Relaxed point defects in GaAl3As4 (P-43m)

Each is one defect in a periodic cell, named by the atoms that it adds and removes. Nearby atoms may have rearranged, and its site needn't be the most stable one. Unless it was free, the lattice is the bulk crystal's, which may come from another functional.

One As vacancy (Al18As23Ga6, charge +3), relaxed in r2SCAN:
47
Lattice="-5.6759 -5.6759 5.6759 -5.6759 5.6759 5.6759 -5.6759 0 -11.3517" pbc="T T T"
As -7.131 -1.447 -9.892
As -7.121 1.38 -7.073
Al -8.195 -2.523 -5.983
Ga -5.63 0.034 -5.642
Al -8.543 2.819 -5.648
As -9.932 1.403 -4.259
As -7.063 -1.402 -4.214
Al -2.854 -0.019 -2.854
Al -11.32 2.819 -2.87
Al -8.509 0.032 -2.845
Al -5.657 2.82 -2.821
Al -11.663 -2.522 -2.526
As -15.574 -1.448 -1.452
As -7.061 -4.216 -1.398
As -9.878 -1.406 -1.403
As -4.254 -1.419 -1.423
As -12.742 1.382 -1.441
As -7.097 1.421 -1.427
As -9.964 4.238 -1.401
Al -8.507 -2.851 0.035
Ga -11.292 0.042 0.038
Ga -5.697 -0.024 -0.021
Al -8.488 2.821 0.016
As -9.917 -4.245 1.432
As -12.736 -1.439 1.372
As -7.094 -1.427 1.421
As -9.889 1.419 1.442
As -4.29 1.408 1.392
As -7.096 4.264 1.418
Al -5.673 -2.854 2.799
Al -2.887 0.034 2.801
Al -11.3 2.823 2.831
Al -5.697 2.812 2.804
Al -8.488 -0.018 2.85
Al -13.863 -0.304 3.148
As -7.123 -4.22 4.233
As -9.924 -1.422 4.246
As -4.3 -1.409 4.24
As -7.095 1.426 4.257
Ga -5.987 5.369 5.369
Al -8.565 -2.856 5.682
Ga -11.325 -0.029 5.687
Ga -5.681 0.037 5.673
Al -8.539 2.818 5.654
As -7.122 -1.404 7.052
As -9.943 1.424 7.081
Al -8.548 0.032 8.479

One As vacancy (Al18As23Ga6, charge -3), relaxed in r2SCAN:
47
Lattice="-5.6759 -5.6759 5.6759 -5.6759 5.6759 5.6759 -5.6759 0 -11.3517" pbc="T T T"
As -7.017 -1.322 -9.974
Al -8.507 -0.112 -8.443
As -7.156 1.412 -7.064
As -9.87 -1.608 -6.972
Ga -5.745 -0.066 -5.703
Al -8.539 2.891 -5.681
Ga -11.321 -0.109 -5.649
Ga -11.04 -5.093 -5.402
Al -8.616 -3.374 -5.418
As -7.152 -1.529 -4.292
As -9.932 1.412 -4.258
As -4.315 1.427 -4.274
As -12.651 -1.607 -4.204
Al -11.089 -3.35 -2.924
Al -8.527 -0.063 -2.859
Al -2.852 0.032 -2.857
Al -11.351 2.887 -2.859
Al -5.687 -2.831 -2.825
Al -14.11 -0.111 -2.841
As -9.897 4.407 -1.562
As -9.96 -1.509 -1.468
As -12.728 1.403 -1.472
As -7.12 1.422 -1.453
As -7.118 -4.243 -1.433
As -4.229 -1.423 -1.421
As -15.653 -1.336 -1.366
Al -8.557 2.906 -0.089
Al -8.509 -2.828 -0.003
Ga -11.365 -0.06 -0.048
Ga -5.67 0.023 -0.011
As -7.079 -1.407 1.428
As -9.936 1.438 1.379
As -7.107 4.241 1.411
As -12.916 -1.266 1.456
As -4.241 1.394 1.46
Al -14.524 0.685 2.524
Al -11.438 -2.766 2.779
Al -8.514 0.03 2.832
Al -5.662 -2.858 2.855
Al -5.644 2.862 2.88
As -7.111 -4.259 4.224
As -9.945 -1.423 4.247
As -7.065 1.391 4.283
Al -8.491 -2.858 5.661
Ga -11.365 0.025 5.661
Al -8.446 2.872 5.719
As -9.872 1.396 7.097

One As vacancy (Al18As23Ga6, charge +1), relaxed in r2SCAN:
47
Lattice="-5.6759 -5.6759 5.6759 -5.6759 5.6759 5.6759 -5.6759 0 -11.3517" pbc="T T T"
As -7.129 -1.452 -9.88
Al -8.522 -0.014 -8.45
As -7.051 1.421 -7.117
As -9.915 -1.494 -7.009
Ga -11.345 -0.01 -5.664
Ga -5.68 -0.025 -5.69
Al -8.482 2.838 -5.657
Al -8.529 -2.922 -5.511
As -9.924 1.422 -4.25
As -12.697 -1.486 -4.238
As -7.086 -1.431 -4.218
Al -11.188 -2.916 -2.865
Al -2.877 0.014 -2.865
Al -14.138 -0.01 -2.845
Al -8.49 0.022 -2.83
Al -11.33 2.841 -2.808
As -9.911 4.351 -1.502
As -7.095 -4.227 -1.435
As -15.565 -1.444 -1.441
As -9.872 -1.434 -1.424
As -4.24 -1.411 -1.414
As -12.788 1.422 -1.377
As -7.086 1.445 -1.42
Al -8.482 -2.84 0.025
Ga -11.346 -0.029 -0.021
Ga -5.678 0.004 -0.002
Al -8.508 2.889 -0.044
As -9.973 -4.224 1.41
As -7.069 -1.423 1.443
As -12.832 -1.334 1.428
As -9.914 1.433 1.377
As -4.251 1.396 1.446
As -7.107 4.273 1.421
Al -14.298 0.263 2.707
Al -11.383 -2.784 2.842
Al -5.634 -2.847 2.838
Al -8.503 0.015 2.824
Al -11.314 2.835 2.844
Al -5.7 2.824 2.822
As -7.122 -4.225 4.236
As -9.912 -1.416 4.253
As -7.089 1.414 4.267
Ga -5.918 5.432 5.444
Al -8.526 -2.836 5.71
Ga -11.363 -0.017 5.65
Al -8.53 2.813 5.67
As -9.923 1.383 7.097

One As vacancy (Al18As23Ga6, charge -1), relaxed in r2SCAN:
47
Lattice="-5.6759 -5.6759 5.6759 -5.6759 5.6759 5.6759 -5.6759 0 -11.3517" pbc="T T T"
As -7.16 -1.42 -9.863
Al -8.602 -0.143 -8.357
As -7.174 1.398 -7.098
As -9.905 -1.661 -6.852
Ga -5.637 -0.003 -5.772
Al -8.552 2.891 -5.691
Ga -11.359 -0.068 -5.633
Al -8.382 -3.232 -5.309
Ga -11.483 -5.213 -5.166
As -7.004 -1.435 -4.297
As -9.924 1.412 -4.261
Al -11.472 -3.202 -3.175
Al -8.487 -0.062 -2.902
Al -2.831 0.013 -2.836
Al -11.317 2.886 -2.845
Al -14.218 -0.007 -2.746
As -9.931 -1.652 -1.669
As -9.82 4.46 -1.661
As -7.1 1.404 -1.46
As -4.22 -1.408 -1.401
As -12.695 1.408 -1.434
As -15.721 -1.205 -1.188
Ga -11.276 -0.138 -0.17
Al -8.483 -2.856 -0.07
Al -8.504 2.932 -0.125
Ga -5.677 0.027 0.032
As -9.898 1.417 1.289
As -9.913 -4.251 1.383
As -12.724 -1.416 1.352
As -7.09 -1.438 1.421
As -7.095 4.26 1.418
As -4.278 1.417 1.541
Al -14.077 0.394 2.401
Al -11.351 -2.839 2.799
Al -8.506 0.029 2.796
Al -11.27 2.848 2.812
Al -5.692 -2.86 2.908
Al -5.675 2.937 2.958
As -9.956 -1.402 4.228
As -12.711 1.44 4.203
As -7.16 -4.237 4.297
As -7.087 1.403 4.282
Al -8.592 -2.828 5.686
Ga -11.356 0.015 5.668
Al -8.507 2.829 5.708
As -7.175 -1.439 7.123
As -9.937 1.416 7.128

One As vacancy (Al18As23Ga6, charge -2, atomic moments summing to 0.4 μB), relaxed in r2SCAN:
47
Lattice="-5.6759 -5.6759 5.6759 -5.6759 5.6759 5.6759 -5.6759 0 -11.3517" pbc="T T T"
As -7.103 -1.382 -9.919
Al -8.557 -0.127 -8.399
As -7.152 1.407 -7.097
As -9.889 -1.636 -6.907
Ga -5.692 -0.027 -5.742
Al -8.538 2.888 -5.692
Ga -11.346 -0.091 -5.639
Ga -11.285 -5.201 -5.28
Al -8.491 -3.278 -5.348
As -7.076 -1.47 -4.291
As -9.926 1.412 -4.264
As -12.728 -1.543 -4.205
Al -11.219 -3.309 -3.077
Al -8.506 -0.052 -2.872
Al -11.34 2.879 -2.856
Al -14.154 -0.065 -2.797
Al -2.849 0.024 -2.849
As -9.939 -1.568 -1.56
As -9.869 4.438 -1.619
As -7.083 -4.234 -1.455
As -7.106 1.421 -1.452
As -4.229 -1.415 -1.41
As -12.716 1.408 -1.442
As -15.684 -1.277 -1.286
Ga -11.316 -0.095 -0.102
Al -8.532 2.928 -0.11
Al -8.497 -2.835 -0.033
Ga -5.674 0.025 0.016
As -9.914 1.434 1.336
As -9.959 -4.242 1.391
As -7.081 -1.427 1.43
As -12.837 -1.321 1.41
As -7.105 4.253 1.414
As -4.259 1.407 1.5
Al -14.316 0.55 2.455
Al -11.402 -2.79 2.787
Al -8.511 0.027 2.814
Al -11.317 2.85 2.831
Al -5.674 -2.867 2.887
Al -5.661 2.897 2.917
As -9.949 -1.413 4.241
As -7.139 -4.254 4.26
As -7.079 1.395 4.282
Al -8.534 -2.842 5.677
Ga -11.366 0.019 5.66
Al -8.484 2.844 5.71
As -9.904 1.399 7.111

One As vacancy (Al18As23Ga6, charge -4, atomic moments summing to 0.4 μB), loosely relaxed in r2SCAN:
47
Lattice="-5.6759 -5.6759 5.6759 -5.6759 5.6759 5.6759 -5.6759 0 -11.3517" pbc="T T T"
As -7.014 -1.35 -9.969
Al -8.483 -0.083 -8.467
As -7.08 1.434 -7.127
As -9.868 -1.538 -7.012
Ga -11.328 -0.081 -5.67
Ga -5.733 -0.062 -5.716
Al -8.506 2.852 -5.713
Ga -10.896 -5.114 -5.26
Al -8.76 -3.295 -5.331
As -7.159 -1.499 -4.29
As -9.933 1.416 -4.26
As -4.285 1.414 -4.269
As -12.675 -1.541 -4.214
Al -11.001 -3.284 -3.076
Al -5.708 -2.83 -2.832
Al -14.133 -0.086 -2.828
Al -8.529 -0.049 -2.85
Al -2.818 0.043 -2.829
Al -11.384 2.849 -2.828
As -7.156 -4.269 -1.475
As -9.97 -1.49 -1.473
As -9.901 4.346 -1.534
As -15.64 -1.362 -1.366
As -4.233 -1.429 -1.422
As -12.8 1.427 -1.406
As -7.112 1.425 -1.438
Ga -11.395 -0.063 -0.051
Al -8.568 2.885 -0.06
Al -8.518 -2.831 -0.028
Ga -5.664 0.018 -0.006
As -7.088 -1.416 1.421
As -9.951 1.423 1.393
As -4.231 1.406 1.438
As -7.104 4.234 1.419
As -12.895 -1.323 1.455
Al -14.59 0.562 2.457
Al -11.415 -2.789 2.776
Al -8.522 0.022 2.831
Al -5.669 -2.845 2.875
Al -5.626 2.862 2.874
As -9.944 -1.426 4.248
As -7.053 -4.283 4.285
As -7.082 1.409 4.265
Ga -11.385 0.033 5.648
Al -8.468 -2.845 5.657
Al -8.459 2.867 5.733
As -9.905 1.402 7.101

One Ga vacancy (Al18As24Ga5, charge -3), loosely relaxed in r2SCAN:
47
Lattice="-5.6759 -5.6759 5.6759 -5.6759 5.6759 5.6759 -5.6759 0 -11.3517" pbc="T T T"
Al -8.447 -0.091 -8.576
As -9.914 -1.43 -7.105
As -7.101 1.419 -7.118
Al -8.572 2.871 -5.769
Ga -5.679 0.008 -5.702
Al -8.575 -2.893 -5.609
As -12.641 4.338 -4.363
As -10.042 -4.344 -4.347
As -7.094 -1.419 -4.259
As -9.931 1.428 -4.258
Al -11.296 -2.884 -2.893
Al -11.432 2.861 -2.881
Al -5.666 -2.817 -2.825
Al -8.519 0.009 -2.848
Al -2.771 0.078 -2.784
As -7.097 -4.253 -1.423
As -9.937 -1.413 -1.422
As -4.218 -1.425 -1.418
As -12.797 1.414 -1.419
As -7.09 1.426 -1.421
As -9.93 4.25 -1.444
Al -8.511 -2.822 -0.002
Ga -11.38 0.002 -0.005
Ga -5.641 0.002 0
Al -8.511 2.862 -0.002
As -9.926 -4.253 1.42
As -12.804 -1.424 1.414
As -7.083 -1.413 1.417
As -9.932 1.426 1.418
As -4.222 1.415 1.413
As -7.092 4.25 1.439
Al -11.357 -2.818 2.82
Al -8.502 0.009 2.842
Al -14.25 0.078 2.78
Al -5.724 -2.885 2.887
Al -5.589 2.861 2.875
As -6.977 -4.345 4.342
As -9.927 -1.42 4.253
As -7.09 1.428 4.252
As -4.382 4.34 4.358
Al -8.444 -2.893 5.603
Ga -11.344 0.007 5.695
Ga -5.672 -0.023 5.671
Al -8.45 2.87 5.763
As -7.104 -1.429 7.099
As -9.921 1.418 7.111
Al -8.574 -0.091 8.57

One Ga vacancy (Al18As24Ga5, charge -2, atomic moments summing to 0.5 μB), loosely relaxed in r2SCAN:
47
Lattice="-5.6759 -5.6759 5.6759 -5.6759 5.6759 5.6759 -5.6759 0 -11.3517" pbc="T T T"
As -7.041 -1.305 -9.962
As -9.938 -1.449 -7.086
As -7.12 1.433 -7.097
Ga -5.701 -0.001 -5.693
Al -8.561 2.91 -5.737
Al -8.573 -2.921 -5.639
As -10 -4.4 -4.312
As -7.118 -1.441 -4.266
As -9.925 1.443 -4.269
As -4.266 1.421 -4.267
Al -11.312 -2.914 -2.893
Al -8.522 0.006 -2.853
Al -11.379 2.889 -2.877
Al -5.675 -2.829 -2.836
Al -14.191 -0.059 -2.832
Al -2.818 0.043 -2.83
As -9.935 -1.433 -1.441
As -4.247 -1.416 -1.431
As -12.773 1.431 -1.446
As -7.094 1.418 -1.423
As -9.922 4.261 -1.423
Al -8.512 -2.83 -0.002
Ga -11.361 0.005 -0.021
Ga -5.661 0 0.013
Al -8.508 2.849 -0.002
As -12.775 -1.414 1.42
As -7.087 -1.433 1.436
As -9.925 1.42 1.418
As -4.256 1.434 1.436
As -7.093 4.258 1.421
Al -11.349 -2.826 2.828
Al -14.201 0.043 2.822
Al -8.5 0.006 2.848
Al -2.838 -0.038 2.834
Al -5.704 -2.911 2.881
Al -5.621 2.906 2.883
As -7.029 -4.385 4.298
As -9.905 -1.439 4.26
As -12.757 1.421 4.264
As -7.087 1.445 4.254
Al -8.451 -2.917 5.63
Ga -11.319 0 5.687
Ga -5.673 -0.003 5.672
Al -8.462 2.902 5.717
As -7.081 -1.449 7.08
As -9.894 1.429 7.095
As -9.999 -1.276 9.994

One Al vacancy (Al17As24Ga6, charge -3), relaxed in r2SCAN:
47
Lattice="-5.6759 -5.6759 5.6759 -5.6759 5.6759 5.6759 -5.6759 0 -11.3517" pbc="T T T"
As -7.094 -1.409 -9.928
Al -8.458 0.037 -8.425
As -6.972 1.538 -7.229
As -9.924 -1.426 -7.081
Ga -5.775 0.043 -5.736
Al -8.457 2.749 -5.732
Al -8.571 -2.926 -5.618
Ga -11.411 -0.061 -5.607
As -7.118 -1.425 -4.256
As -9.923 1.414 -4.253
As -10.059 -4.138 -4.124
As -12.652 -1.539 -4.137
Al -5.698 -2.829 -2.846
Al -8.574 -0.058 -2.774
Al -2.837 0.034 -2.839
Al -11.352 2.827 -2.838
As -10.044 -1.539 -1.541
As -7.125 -4.25 -1.433
As -15.58 -1.425 -1.421
As -4.256 -1.411 -1.424
As -12.78 1.414 -1.422
As -7.099 1.424 -1.421
As -9.933 4.268 -1.424
Al -8.573 -2.76 -0.058
Ga -11.288 -0.061 -0.076
Ga -5.668 0.024 0.02
Al -8.523 2.852 -0.007
Ga -16.926 0.04 0.058
As -9.934 -4.253 1.398
As -12.777 -1.422 1.4
As -7.099 -1.418 1.425
As -9.94 1.429 1.417
As -4.226 1.427 1.432
As -7.093 4.265 1.424
Al -14.245 0.038 2.746
Al -11.358 -2.832 2.816
Al -8.513 0.024 2.838
Al -5.652 2.847 2.846
Al -5.671 -2.832 2.859
As -7.092 -4.255 4.277
As -9.927 -1.421 4.251
As -7.086 1.431 4.258
Al -8.451 -2.761 5.733
Ga -11.358 0.024 5.654
Al -8.505 2.851 5.683
As -9.928 1.424 7.098
Al -8.449 -0.059 8.447

One Al vacancy (Al17As24Ga6, charge -2, atomic moments summing to 0.5 μB), loosely relaxed in r2SCAN:
47
Lattice="-5.6759 -5.6759 5.6759 -5.6759 5.6759 5.6759 -5.6759 0 -11.3517" pbc="T T T"
As -7.085 -1.393 -9.929
Al -8.463 0.069 -8.478
As -9.892 -1.408 -7.096
As -7.041 1.568 -7.148
Al -8.518 -2.9 -5.665
Ga -5.716 0.067 -5.725
Al -8.517 2.809 -5.675
Ga -11.285 -5.601 -5.627
Ga -11.391 -0.093 -5.612
As -7.097 -1.411 -4.278
As -10.012 -4.092 -4.174
As -12.702 -1.581 -4.176
As -9.942 1.392 -4.242
Al -5.68 -2.831 -2.857
Al -14.13 -0.077 -2.885
Al -5.704 2.837 -2.852
Al -8.578 -0.086 -2.802
Al -2.832 0.018 -2.837
Al -11.351 2.839 -2.839
As -10.011 -1.584 -1.488
As -7.101 -4.24 -1.424
As -15.609 -1.409 -1.41
As -4.25 -1.418 -1.423
As -12.759 1.395 -1.44
As -7.124 1.401 -1.432
As -9.93 4.283 -1.435
Ga -11.312 -0.085 -0.066
Al -8.527 -2.794 -0.012
Ga -5.675 0.017 0.007
Al -8.524 2.849 -0.015
As -9.926 -4.245 1.423
As -12.798 -1.404 1.427
As -7.083 -1.416 1.432
As -9.935 1.411 1.399
As -4.251 1.438 1.416
As -7.096 4.256 1.421
Al -8.514 0.014 2.837
Al -14.241 0.079 2.776
Al -5.646 -2.831 2.851
Al -5.672 2.84 2.857
As -9.943 -1.42 4.241
As -7.091 -4.243 4.256
As -7.091 1.407 4.278
Al -8.494 -2.79 5.688
Ga -11.351 0.019 5.662
Al -8.502 2.849 5.69
As -9.909 1.408 7.104

One interstitial As atom (Al18As25Ga6, charge +1), relaxed in r2SCAN:
49
Lattice="-5.6759 -5.6759 5.6759 -5.6759 5.6759 5.6759 -5.6759 0 -11.3517" pbc="T T T"
Al -8.361 0.078 -8.596
As -9.766 4.046 -7.206
As -9.836 -1.298 -7.128
As -6.95 1.414 -7.094
Al -8.382 -2.661 -5.727
Ga -11.312 0.024 -5.661
Al -8.391 2.738 -5.654
Ga -5.558 0.026 -5.635
Ga -11.368 4.663 -5.599
As -11.917 -4.512 -5.043
As -12.764 -1.32 -4.208
As -7.001 -1.341 -4.219
As -9.866 1.4 -4.233
As -9.728 -3.915 -4.14
As -12.949 3.808 -4.027
Al -5.63 -2.805 -2.82
Al -8.446 0.028 -2.792
Al -2.777 0.002 -2.793
Al -14.185 0.096 -2.798
Al -11.3 -2.66 -2.732
Al -11.266 2.682 -2.698
As -7.112 -4.207 -1.441
As -4.198 -1.415 -1.387
As -7.043 1.462 -1.404
As -9.895 4.263 -1.422
As -9.878 -1.312 -1.322
As -12.75 1.381 -1.294
Al -8.475 -2.793 0.019
Ga -5.636 0.025 -0.029
Al -8.485 2.85 0.01
Ga -11.324 0.005 0.119
As -4.18 1.423 1.346
As -7.055 -1.355 1.395
As -9.904 1.467 1.447
As -7.081 4.247 1.45
As -9.845 -4.218 1.467
As -12.757 -1.442 1.451
Al -5.555 -2.675 2.774
Al -14.173 0.004 2.827
Al -8.49 0.028 2.821
Al -5.645 2.749 2.762
Al -11.307 -2.816 2.866
As -7.145 -3.925 4.124
As -9.968 -1.307 4.244
As -7.056 1.404 4.244
Al -8.596 2.675 5.646
Al -8.564 -2.654 5.678
Ga -11.437 0.011 5.667
As -10.016 1.37 7.112

One interstitial As atom (Al18As25Ga6, charge +3), relaxed in r2SCAN:
49
Lattice="-5.6759 -5.6759 5.6759 -5.6759 5.6759 5.6759 -5.6759 0 -11.3517" pbc="T T T"
As -7.115 -1.4 -9.89
As -7.113 1.435 -7.066
Al -8.658 -2.709 -5.776
Ga -5.676 0.047 -5.672
Al -8.572 2.854 -5.696
As -9.957 -4.269 -4.268
As -12.78 -1.387 -4.239
As -7.103 -1.408 -4.246
As -9.95 1.435 -4.245
As -4.275 1.435 -4.238
Al -11.402 -2.832 -2.842
Al -8.536 0.048 -2.827
Al -2.82 0.056 -2.815
Al -11.368 2.852 -2.841
Al -5.566 -2.696 -2.691
As -9.855 -1.512 -1.504
As -12.794 1.405 -1.409
As -7.116 1.434 -1.415
As -4.195 -1.315 -1.325
As -10.014 4.199 -1.339
Ga -11.225 -0.146 -0.139
Al -8.518 -2.834 0.036
Ga -5.689 0.058 0.043
Al -8.505 2.86 0.014
As -12.789 -1.408 1.437
As -7.111 -1.398 1.411
As -12.75 1.423 1.426
As -9.939 1.412 1.446
As -4.272 1.465 1.44
As -7.13 4.284 1.437
Al -5.708 -2.828 2.831
Al -2.857 0.053 2.832
Al -5.713 2.845 2.834
Al -11.333 -2.822 2.891
Al -8.515 -0.039 2.897
Al -14.332 -0.089 2.965
As -4.345 -1.323 4.199
As -7.089 -4.219 4.287
As -9.917 -1.439 4.286
As -12.765 1.397 4.272
As -7.141 1.456 4.252
As -4.298 4.241 4.25
Ga -5.716 5.627 5.636
Al -8.511 -2.832 5.713
Ga -11.305 -0.051 5.709
Ga -5.73 0.054 5.679
Al -8.513 2.848 5.715
As -9.948 1.441 7.11
Al -8.585 -0.031 8.52

One interstitial As atom (Al18As25Ga6, charge -1), loosely relaxed in r2SCAN:
49
Lattice="-5.6759 -5.6759 5.6759 -5.6759 5.6759 5.6759 -5.6759 0 -11.3517" pbc="T T T"
As -7.093 1.439 -7.185
Al -8.626 -2.813 -5.667
Ga -5.699 0.058 -5.731
Al -8.513 2.806 -5.712
As -10.855 -3.853 -5.134
As -7.113 -1.335 -4.331
As -9.963 1.449 -4.276
As -9.114 -3.81 -3.4
Al -2.958 -0.042 -2.97
Al -11.341 -2.803 -2.881
Al -5.794 -2.831 -2.858
Al -8.546 0.021 -2.863
Al -5.661 2.821 -2.858
Al -11.421 2.8 -2.838
As -4.321 -1.432 -1.473
As -7.116 1.429 -1.452
As -9.997 -1.319 -1.395
As -12.843 1.441 -1.357
As -9.997 4.183 -1.397
Al -8.529 -2.81 -0.07
Ga -5.693 0.005 -0.043
Ga -11.37 0.065 0.045
Al -8.551 2.794 -0.004
As -9.956 -4.219 1.326
As -4.261 1.443 1.325
As -12.757 -1.471 1.392
As -7.126 -1.394 1.386
As -7.124 4.218 1.391
As -9.973 1.456 1.469
Al -2.861 0.058 2.749
Al -5.726 -2.809 2.837
Al -8.545 0.004 2.819
Al -5.695 2.79 2.775
Al -14.049 -0.219 3.019
As -7.237 -4.321 4.081
As -9.917 -1.431 4.247
As -4.265 -1.322 4.174
As -7.131 1.43 4.223
As -4.244 4.172 4.163
As -12.686 1.349 4.371
Ga -5.877 5.412 5.443
Al -8.452 -2.835 5.641
Ga -5.703 0.028 5.646
Al -8.592 2.81 5.635
Ga -11.282 -0.044 5.751
As -7.148 -1.322 7.11
As -9.959 1.452 7.136
As -7.186 4.176 7.076
Al -8.548 0.067 8.531

One interstitial As atom (Al18As25Ga6, charge -3), relaxed in r2SCAN:
49
Lattice="-5.6759 -5.6759 5.6759 -5.6759 5.6759 5.6759 -5.6759 0 -11.3517" pbc="T T T"
Al -8.46 -0.029 -8.503
As -7.018 1.542 -7.249
As -9.908 -1.439 -7.065
Ga -5.517 0.208 -5.878
Ga -11.329 0.008 -5.674
Al -8.449 2.822 -5.673
Al -8.56 -2.821 -5.445
As -10.203 -4.554 -4.563
As -6.867 -1.139 -4.506
As -12.673 -1.442 -4.238
As -9.884 1.398 -4.244
As -8.488 -2.941 -2.908
Al -11.057 -2.833 -2.921
Al -8.483 -0.175 -2.867
Al -2.924 -0.025 -2.941
Al -5.934 -2.809 -2.814
Al -14.082 -0.028 -2.758
Al -11.331 2.829 -2.825
As -4.328 -1.446 -1.465
As -7.111 1.396 -1.457
As -9.851 4.311 -1.517
As -12.823 1.527 -1.331
As -10.088 -1.175 -1.226
Al -8.427 -2.812 -0.247
Ga -5.664 0.011 -0.024
Al -8.55 2.824 -0.033
Ga -11.447 0.171 0.152
As -9.84 -4.13 1.311
As -7.083 -1.428 1.374
As -4.205 1.37 1.399
As -12.814 -1.366 1.477
As -9.976 1.53 1.531
As -7.104 4.127 1.477
Al -5.663 -2.855 2.831
Al -11.348 -2.843 2.803
Al -8.538 -0.025 2.811
Al -14.187 0.222 2.806
Al -5.665 2.714 2.827
As -7.149 -4.337 4.143
As -4.23 4.127 4.178
As -9.844 -1.532 4.274
As -7.119 1.369 4.261
As -12.501 1.154 4.515
Ga -5.852 5.426 5.462
Al -8.611 2.763 5.644
Al -8.403 -2.901 5.688
Ga -11.188 -0.227 5.864
As -7.177 4.126 7.06
As -9.867 1.333 7.188

One interstitial As atom (Al18As25Ga6, charge +2, atomic moments summing to 0.6 μB), loosely relaxed in r2SCAN:
49
Lattice="-5.6759 -5.6759 5.6759 -5.6759 5.6759 5.6759 -5.6759 0 -11.3517" pbc="T T T"
Al -8.435 0.085 -8.526
As -9.718 4.046 -7.245
As -9.864 -1.329 -7.104
As -6.961 1.405 -7.085
Al -8.411 -2.701 -5.723
Ga -11.31 0.038 -5.662
Ga -11.276 4.756 -5.676
Ga -5.578 0.004 -5.631
Al -8.375 2.748 -5.637
As -12.072 -4.475 -4.916
As -9.767 -4.018 -4.154
As -7.03 -1.37 -4.224
As -12.74 -1.348 -4.229
As -9.864 1.409 -4.239
As -12.893 3.932 -4.072
Al -8.441 0.032 -2.799
Al -2.824 -0.026 -2.814
Al -14.146 0.097 -2.831
Al -11.289 -2.673 -2.709
Al -11.235 2.726 -2.717
As -7.102 -4.21 -1.438
As -4.228 -1.419 -1.394
As -7.042 1.46 -1.402
As -9.883 4.261 -1.399
As -9.857 -1.319 -1.328
As -12.743 1.408 -1.338
Al -8.476 -2.813 0.024
Ga -5.654 0.01 -0.019
Al -8.465 2.852 0.017
Ga -11.304 0.027 0.087
As -12.738 -1.419 1.434
As -7.066 -1.379 1.417
As -4.199 1.415 1.355
As -9.889 1.471 1.442
As -7.064 4.269 1.449
As -9.865 -4.225 1.461
Al -5.566 -2.705 2.797
Al -8.489 0.032 2.823
Al -5.659 2.76 2.76
Al -11.314 2.859 2.845
Al -11.312 -2.818 2.859
Al -14.149 -0.028 2.863
As -7.149 -4.008 4.151
As -9.968 -1.31 4.234
As -7.053 1.413 4.247
Al -8.575 2.724 5.622
Al -8.594 -2.659 5.674
Ga -11.403 0.032 5.672
As -9.968 1.402 7.116

One interstitial As atom (Al18As25Ga6, charge -2, atomic moments summing to 0.5 μB), loosely relaxed in r2SCAN:
49
Lattice="-5.6759 -5.6759 5.6759 -5.6759 5.6759 5.6759 -5.6759 0 -11.3517" pbc="T T T"
Al -8.466 -0.024 -8.503
As -7.015 1.518 -7.225
As -9.918 -1.426 -7.075
Ga -5.515 0.219 -5.824
Ga -11.338 0.012 -5.68
Al -8.447 2.821 -5.685
Al -8.561 -2.807 -5.502
As -10.195 -4.512 -4.547
As -6.895 -1.165 -4.479
As -9.903 1.425 -4.259
As -12.69 -1.428 -4.245
As -8.533 -2.955 -2.969
Al -11.114 -2.816 -2.917
Al -8.494 -0.07 -2.873
Al -2.891 -0.03 -2.91
Al -5.903 -2.821 -2.839
Al -14.104 -0.02 -2.775
Al -11.347 2.826 -2.819
As -4.325 -1.449 -1.469
As -9.883 4.297 -1.482
As -7.095 1.413 -1.443
As -10.065 -1.2 -1.257
As -12.82 1.507 -1.338
Al -8.441 -2.813 -0.219
Ga -5.655 0 -0.018
Al -8.537 2.829 -0.021
Ga -11.417 0.178 0.135
As -9.819 -4.135 1.342
As -12.782 -1.385 1.449
As -7.082 -1.434 1.377
As -4.205 1.371 1.399
As -9.959 1.52 1.523
As -7.095 4.138 1.475
Al -5.666 -2.859 2.835
Al -11.329 -2.841 2.814
Al -8.529 -0.031 2.814
Al -14.184 0.13 2.807
Al -5.664 2.714 2.822
As -7.11 -4.346 4.19
As -4.221 4.125 4.173
As -9.84 -1.524 4.276
As -7.118 1.374 4.256
As -12.53 1.184 4.479
Ga -5.825 5.377 5.499
Al -8.609 2.764 5.637
Al -8.407 -2.902 5.692
Ga -11.206 -0.217 5.837
As -7.187 4.12 7.077
As -9.884 1.346 7.168

One interstitial Ga atom (Al18As24Ga7, charge +3), relaxed in r2SCAN:
49
Lattice="-5.6759 -5.6759 5.6759 -5.6759 5.6759 5.6759 -5.6759 0 -11.3517" pbc="T T T"
As -7.129 1.394 -7.109
Al -8.506 -2.843 -5.806
Ga -5.569 0.086 -5.799
Al -8.528 2.822 -5.694
As -9.935 -4.286 -4.286
As -7.06 -1.427 -4.281
As -9.939 1.408 -4.295
As -4.249 1.39 -4.239
As -12.771 4.232 -4.25
Ga -8.514 -2.859 -2.855
Al -11.464 -2.841 -2.86
Al -8.498 0.102 -2.852
Al -11.333 2.819 -2.876
Al -2.813 -0.021 -2.842
Al -5.661 2.818 -2.832
As -12.751 1.394 -1.472
As -9.937 -1.422 -1.419
As -4.214 -1.42 -1.411
As -7.057 1.409 -1.413
As -9.924 4.197 -1.422
Ga -5.641 -0.013 -0.005
Al -8.47 2.82 -0.011
Al -8.49 -2.843 0.1
Ga -11.44 0.094 0.093
As -12.748 -1.478 1.393
As -7.057 -1.413 1.419
As -9.87 1.393 1.402
As -4.244 1.409 1.405
As -7.092 4.235 1.423
Al -5.663 -2.855 2.822
Al -14.173 -0.119 2.823
Al -8.472 -0.017 2.841
Al -2.851 -0.019 2.803
Al -11.212 2.832 2.831
Al -5.662 2.802 2.821
As -7.094 -4.246 4.232
As -9.901 -1.445 4.217
As -4.263 -1.419 4.223
As -7.077 1.409 4.241
As -12.737 1.395 4.251
Ga -5.791 5.535 5.533
Ga -5.676 -0.016 5.645
Al -8.514 -2.865 5.669
Al -8.486 2.81 5.652
Ga -11.21 -0.138 5.779
As -7.108 -1.418 7.053
As -9.906 1.43 7.089
Al -8.511 -0.021 8.484
As -9.905 -1.445 9.896
